Relaxed surfaces of NbTeI (R3m)

Miller indices refer to the conventional cell with roughly a = 7.8 Å, c = 19.9 Å. A slab's termination, or an adsorbate's site, needn't be the most stable one. Unless it was free, the lattice is the bulk crystal's, which may come from another functional.

A (01-12) slab (8 I, 8 Nb and 8 Te atoms), relaxed in r2SCAN+rVV10 with the first 12 atoms held:
24
Lattice="7.7911 0 0 0 8.0311 0 0 0 23.5061" pbc="T T F"
Nb 0 5.149 9.975
Nb 0 0.428 10.176
I 1.904 2.776 10.437
I 5.887 2.776 10.437
Te 2.094 6.819 10.526
Te 5.697 6.819 10.526
Te 3.896 0.559 12.98
I 0 4.729 13.084
Te 3.896 5.071 13.111
I 0 0.929 13.169
Nb 2.434 2.788 13.468
Nb 5.357 2.788 13.468
Te 0 4.358 7.295
I 3.896 0.354 7.388
Te 0 0.773 7.483
I 3.896 4.817 7.482
Nb 1.493 6.537 7.947
Nb 6.298 6.537 7.947
Nb 3.896 1.321 15.503
Nb 3.896 4.742 15.68
Te 1.854 3.027 16.204
Te 5.937 3.027 16.204
I 2.096 6.988 16.164
I 5.695 6.988 16.164

A (11-20) slab (12 I, 12 Nb and 12 Te atoms), relaxed in r2SCAN+rVV10:
36
Lattice="8.0311 0 0 0.4729 11.1793 0 0 0 26.7592" pbc="T T F"
Te 6.281 0.611 7.181
I 2.244 0.039 7.554
Nb 6.744 9.265 8.178
Nb 7.935 0.074 9.329
Te 4.467 8.356 9.333
Nb 5.214 11.045 9.394
I 4.259 2.805 9.565
I 0.326 2.905 9.584
Te 0.866 8.511 9.607
Nb 6.588 8.729 11.009
Te 2.576 5.797 11.183
I 2.299 0.187 11.355
I 6.55 5.77 11.486
Te 6.381 0.177 11.593
Nb 2.292 3.157 11.869
Te 8.131 2.722 13.38
Te 4.569 2.892 13.38
Nb 0.998 5.308 13.38
Nb 4.122 5.546 13.38
I 0.476 8.384 13.38
I 4.659 8.509 13.38
Nb 2.292 3.157 14.891
Te 6.381 0.177 15.166
I 6.55 5.77 15.273
I 2.299 0.187 15.404
Te 2.576 5.797 15.576
Nb 6.588 8.729 15.75
I 4.259 2.805 17.194
I 0.326 2.905 17.175
Te 0.866 8.511 17.153
Nb 7.935 0.074 17.43
Te 4.467 8.356 17.426
Nb 5.214 11.045 17.365
Nb 6.744 9.265 18.581
I 2.244 0.039 19.205
Te 6.281 0.611 19.578

A (11-23) slab (16 I, 16 Nb and 16 Te atoms), relaxed in r2SCAN+rVV10 with the first 19 atoms held:
48
Lattice="8.0311 0 0 3.7791 12.9546 0 0 0 28.7883" pbc="T T F"
Nb 6.567 11.556 12.013
I 4.729 0.963 12.717
I 0.929 0.927 12.793
Te 6.819 7.206 12.868
I 2.776 7.416 12.869
Nb 5.149 9.333 13.274
Nb 8.459 9.247 13.455
Nb 2.788 2.993 14.113
Te 8.59 4.523 14.304
Te 5.071 4.466 14.422
I 10.807 10.852 14.512
Te 6.819 10.984 14.675
Nb 2.788 5.63 15.375
I 4.729 7.992 16.078
Te 3.04 1.28 16.229
I 7.028 1.49 16.23
I 8.96 7.955 16.155
Nb 1.37 3.407 16.636
Nb 4.68 3.32 16.817
Te 4.528 3.668 7.573
Te 9.07 3.736 7.638
Nb 6.819 2.261 7.778
Nb 6.765 4.691 8.845
I 8.501 7.05 9.341
I 2.799 0.42 9.437
I 4.904 6.975 9.358
Te 6.822 0.194 9.513
Nb 5.108 2.319 9.949
Nb 8.52 2.319 9.97
Nb 6.592 8.872 10.813
Te 4.37 10.416 10.871
Te 8.852 10.395 11.04
I 2.798 3.881 11.171
Te 6.808 3.873 11.406
Nb 10.859 10.012 17.508
Te 5.045 11.588 17.564
Te 8.622 11.573 17.58
I 7.004 4.922 17.71
Te 3.025 5.059 18.075
Nb 10.855 12.683 18.716
I 0.948 1.988 19.34
I 5.083 1.961 19.384
I 6.807 8.624 19.652
Te 2.79 8.403 19.78
Nb 4.541 10.515 19.91
Nb 9.06 10.5 19.932
I 6.808 11.902 21.198
Te 10.816 12.02 21.412

A (01-15) slab (16 I, 16 Nb and 16 Te atoms), relaxed in r2SCAN+rVV10 with the first 19 atoms held:
48
Lattice="7.7911 0 0 3.8956 13.0662 0 0 0 29.368" pbc="T T F"
Nb 2.434 3.601 12.22
Nb 5.357 3.601 12.22
I 7.791 5.52 12.703
Te 3.896 5.818 12.875
I 5.887 12.147 12.911
I 9.695 12.147 12.911
Nb 3.896 1.423 13.509
Te 3.896 9.055 14.261
I 7.791 9.308 14.59
Te 1.802 2.696 14.722
Te 5.99 2.696 14.722
Nb 3.896 4.329 15.107
Nb 5.357 10.861 15.656
Nb 10.225 10.861 15.656
I 7.791 12.779 16.139
Te 7.791 0.011 16.311
I 1.992 6.34 16.347
I 5.8 6.34 16.347
Nb 3.896 8.682 16.945
Te 7.791 7.661 7.465
I 3.896 8.075 7.782
Nb 6.31 9.432 8.974
Nb 9.273 9.432 8.974
I 3.896 11.267 9.304
Te 7.791 11.711 9.29
I 1.976 4.967 9.603
I 5.815 4.967 9.603
Nb 7.791 7.025 10.119
Te 3.896 1.814 10.791
I 7.791 2.076 11.346
Te 5.778 8.416 11.393
Te 9.804 8.416 11.393
Nb 7.791 10.218 11.567
Te 7.791 3.388 17.765
I 3.896 3.401 17.979
Te 5.974 9.966 18.202
Te 9.608 9.966 18.202
Nb 3.896 11.654 18.482
Nb 1.652 5.023 19.189
Nb 6.139 5.023 19.189
I 3.896 6.935 19.644
Te 7.791 7.205 19.623
I 1.808 0.293 19.915
I 5.983 0.293 19.915
Nb 7.791 2.644 20.351
Nb 7.791 5.125 21.342
Te 2.234 3.659 21.577
Te 5.557 3.659 21.577

A (02-21) slab (16 I, 16 Nb and 16 Te atoms), relaxed in r2SCAN+rVV10 with the first 19 atoms held:
48
Lattice="7.7911 0 0 -3.8956 13.4952 0 0 0 28.5256" pbc="T T F"
Nb 2.434 3.458 11.987
Nb 5.357 3.458 11.987
Te 3.896 1.227 12.465
I 0 1.642 12.484
I -1.992 8.377 12.559
I 1.992 8.377 12.559
Nb 3.896 6.132 13.294
Te 0 11.574 14.043
I 3.896 11.251 14.16
Te 1.802 4.784 14.293
Te 5.99 4.784 14.293
Nb 3.896 3.036 14.483
Nb -1.462 9.643 15.313
Nb 1.462 9.643 15.313
Te 0 7.413 15.792
I 3.896 7.828 15.811
I 1.992 1.067 15.885
I 5.8 1.067 15.885
Nb 0 12.317 16.621
Te 3.896 12.847 7.24
I 0 12.414 7.513
Nb -2.417 11.031 8.713
Nb 2.417 11.031 8.713
Te 3.896 8.737 8.984
I 0 9.224 9.041
I 1.967 2.125 9.321
I 5.824 2.125 9.321
Nb 0 0.077 9.853
Te 3.896 5.391 10.68
I 0 5.053 10.964
Te -1.887 12.152 11.085
Te 1.887 12.152 11.085
Nb 3.896 10.326 11.214
Te 0 4.182 17.258
I 3.896 3.982 17.428
Te -2.081 10.961 17.684
Te 2.081 10.961 17.684
Nb 0 9.185 17.753
Nb 1.547 2.416 18.666
Nb 6.244 2.416 18.666
I 3.896 0.573 19.185
Te 0 0.205 19.334
I -1.798 7.364 19.275
I 1.798 7.364 19.275
Nb 0 5.096 19.741
Nb 0 2.459 20.841
Te 2.214 3.981 20.901
Te 5.577 3.981 20.901

A (10-11) slab (8 I, 8 Nb and 8 Te atoms), relaxed in r2SCAN+rVV10 with the first 9 atoms held:
24
Lattice="7.7911 0 0 -3.8956 7.0231 0 0 0 25.6031" pbc="T T F"
I 3.896 0.473 10.721
Te -2.094 4.097 10.826
Te 2.094 4.097 10.826
Te 0 0.099 10.901
Nb 0 2.647 11.821
Te 3.896 5.096 13.782
I 1.904 1.578 13.989
I 5.887 1.578 13.989
I 0 4.867 14.038
Te 0 2.854 7.292
I 3.896 2.687 7.744
I -1.95 6.344 7.716
I 1.95 6.344 7.716
Nb 0 4.781 9.211
Nb 1.499 1.821 9.367
Nb 6.292 1.821 9.367
Nb 3.896 6.964 15.75
Nb 2.359 4.045 15.795
Nb 5.432 4.045 15.795
I 0 2.657 17.148
Te -1.657 6.345 17.19
Te 1.657 6.345 17.19
Te 3.896 2.366 17.379
Nb 3.896 5.016 17.773

A (11-26) slab (20 I, 20 Nb and 20 Te atoms), relaxed in r2SCAN+rVV10 with the first 24 atoms held:
60
Lattice="11.1893 0 0 -5.4249 12.3561 0 0 0 29.1573" pbc="T T F"
Te 3.453 1.516 12.449
Nb 4.035 8.219 12.481
I 9.158 1.565 12.591
Te 6.692 7.666 12.818
I 1.006 7.756 12.763
Nb 6.071 1.744 13.112
Nb 6.411 10.184 13.702
I 1.006 4.154 13.999
Te 6.692 4.258 13.988
Nb 4.035 3.615 14.061
I -1.767 10.305 14.056
Te 3.776 10.347 14.178
Nb 4.035 0.85 15.011
Te -1.972 6.503 14.979
I 3.734 6.552 15.12
Te 6.692 0.297 15.348
I 1.006 0.387 15.293
Nb 0.646 6.731 15.642
Nb 6.411 2.815 16.232
I 6.771 9.141 16.529
Te 1.267 9.246 16.518
I 9.422 2.936 16.586
Nb -1.39 8.602 16.591
Te 3.776 2.978 16.708
Te 8.663 4.043 7.438
Nb -0.013 4.414 8.377
I 6.44 6.753 8.921
Te 0.739 6.968 8.854
I 9.297 0.388 9.009
Nb -1.871 6.073 9.235
Te 3.458 8.954 9.868
Nb 9.264 3.145 10.007
I -2.173 8.974 10.053
Te 0.853 2.748 10.315
I 6.422 2.886 10.373
Nb 6.05 9.108 10.69
Nb 0.634 5.334 11.066
I 3.628 5.347 11.491
Nb 3.954 11.049 11.511
Te -4.54 11.657 11.468
I 1.058 11.543 11.593
Te -1.96 5.241 11.798
Nb -1.441 5.809 17.525
Te 3.933 11.656 17.507
I 6.791 5.365 17.715
I -1.695 11.511 17.697
Te 1.259 5.35 17.96
Nb -4.635 11.572 18.181
Nb 0.958 7.917 18.717
I 6.663 1.673 18.949
Te 1.092 1.813 18.861
Nb 9.518 1.434 19.256
Te -1.685 7.908 19.278
I 3.784 7.948 19.29
Nb 4.148 10.869 20.082
I -1.602 4.164 20.176
Te 6.758 9.958 20.419
I 1.228 10.204 20.473
Nb 0.26 0.175 20.845
Te 8.966 0.576 21.853
